Relaxed structures: Pb(111) on Al-ended Ti2AlN(0001) (211 MAX structure)

The metal film is strained to fit the substrate, and the learned potential PET-MAD placed it. DFT then relaxed the substrate's upper half and the film's two nearest planes, with the rest of the film rigid.

The substrate's slab alone (26 Al, 26 N and 52 Ti atoms), relaxed in r2SCAN+rVV10:
104
Lattice="-2.9709 10.2916 0 -7.4273 -7.7187 0 0 0 33.6647" pbc="T T F"
Ti -7.429 -6.002 5.5
Ti -5.944 -3.429 5.5
Ti -7.429 -0.856 5.5
Ti -4.458 -0.856 5.5
Ti -1.487 -0.856 5.5
Ti -8.915 1.717 5.5
Ti -5.944 1.717 5.5
Ti -2.973 1.717 5.5
Ti -7.429 4.29 5.5
Ti -4.458 4.29 5.5
Ti -1.487 4.29 5.5
Ti -5.944 6.863 5.5
Ti -2.973 6.863 5.5
N -5.944 -5.144 6.629
N -7.429 -2.571 6.629
N -4.459 -2.571 6.629
N -8.915 0.002 6.629
N -5.944 0.002 6.629
N -2.973 0.002 6.629
N -0.002 0.002 6.629
N -7.429 2.575 6.629
N -4.459 2.575 6.629
N -1.488 2.575 6.629
N -5.944 5.148 6.629
N -2.973 5.148 6.629
N -4.459 7.721 6.629
Ti -7.429 -4.287 7.791
Ti -4.458 -4.287 7.791
Ti -8.915 -1.714 7.791
Ti -5.944 -1.714 7.791
Ti -2.973 -1.714 7.791
Ti -7.429 0.859 7.791
Ti -4.458 0.859 7.791
Ti -1.487 0.859 7.791
Ti -8.915 3.432 7.791
Ti -5.944 3.432 7.791
Ti -2.973 3.432 7.791
Ti -4.458 6.005 7.791
Ti -2.973 8.578 7.791
Al -7.427 -6.003 10.035
Al -5.942 -3.431 10.035
Al -7.427 -0.858 10.035
Al -4.456 -0.858 10.035
Al -1.485 -0.858 10.035
Al -8.913 1.715 10.035
Al -5.942 1.715 10.035
Al -2.971 1.715 10.035
Al -7.427 4.288 10.035
Al -4.456 4.288 10.035
Al -1.485 4.288 10.035
Al -5.942 6.861 10.035
Al -2.971 6.861 10.035
Ti -7.427 -4.288 12.27
Ti -4.456 -4.288 12.27
Ti -8.913 -1.715 12.27
Ti -5.942 -1.715 12.27
Ti -2.971 -1.715 12.27
Ti -7.427 0.858 12.27
Ti -4.456 0.858 12.27
Ti -1.485 0.858 12.27
Ti -8.913 3.431 12.27
Ti -5.942 3.431 12.27
Ti -2.971 3.431 12.27
Ti -4.456 6.003 12.27
Ti -2.971 8.576 12.27
N -5.942 -5.145 13.432
N -7.427 -2.573 13.432
N -4.456 -2.573 13.432
N -8.913 0 13.432
N -5.942 0 13.432
N -2.971 0 13.432
N 0 0 13.432
N -7.427 2.573 13.432
N -4.456 2.573 13.432
N -1.485 2.573 13.432
N -5.942 5.146 13.432
N -2.971 5.146 13.432
N -4.456 7.719 13.432
Ti -7.427 -6.003 14.613
Ti -5.942 -3.43 14.613
Ti -7.427 -0.858 14.613
Ti -4.456 -0.858 14.613
Ti -1.485 -0.858 14.613
Ti -8.913 1.715 14.613
Ti -5.942 1.715 14.613
Ti -2.971 1.715 14.613
Ti -7.427 4.288 14.613
Ti -4.456 4.288 14.613
Ti -1.485 4.288 14.613
Ti -5.942 6.861 14.613
Ti -2.971 6.861 14.613
Al -7.427 -4.288 16.838
Al -4.456 -4.288 16.838
Al -8.913 -1.715 16.838
Al -5.942 -1.715 16.838
Al -2.971 -1.715 16.838
Al -7.427 0.858 16.838
Al -4.456 0.858 16.838
Al -1.485 0.858 16.838
Al -8.913 3.431 16.838
Al -5.942 3.431 16.838
Al -2.971 3.431 16.838
Al -4.456 6.004 16.838
Al -2.971 8.576 16.838

The strained film alone (36 Pb atoms), relaxed in r2SCAN+rVV10:
36
Lattice="-2.9709 10.2916 0 -7.4273 -7.7187 0 0 0 33.6647" pbc="T T F"
Pb -6.658 -4.633 19.244
Pb -4.182 -2.061 19.244
Pb -7.648 -1.203 19.244
Pb -1.707 0.513 19.244
Pb -5.173 1.37 19.244
Pb -8.639 2.228 19.244
Pb -2.697 3.943 19.244
Pb -6.163 4.801 19.244
Pb -3.687 7.374 19.244
Pb -7.15 -6.637 21.906
Pb -4.674 -4.064 21.906
Pb -8.14 -3.207 21.906
Pb -2.198 -1.491 21.906
Pb -5.664 -0.634 21.906
Pb -9.13 0.224 21.906
Pb -3.188 1.939 21.906
Pb -6.654 2.797 21.906
Pb -4.179 5.37 21.906
Pb -6.163 -2.632 24.821
Pb -3.688 -0.059 24.821
Pb -7.154 0.799 24.821
Pb -1.212 2.514 24.821
Pb -4.678 3.372 24.821
Pb -8.144 4.229 24.821
Pb -2.202 5.945 24.821
Pb -5.668 6.802 24.821
Pb -3.192 9.375 24.821
Pb -6.659 -4.633 27.681
Pb -4.183 -2.06 27.681
Pb -7.649 -1.202 27.681
Pb -1.707 0.513 27.681
Pb -5.173 1.371 27.681
Pb -8.639 2.228 27.681
Pb -2.697 3.944 27.681
Pb -6.163 4.801 27.681
Pb -3.688 7.374 27.681
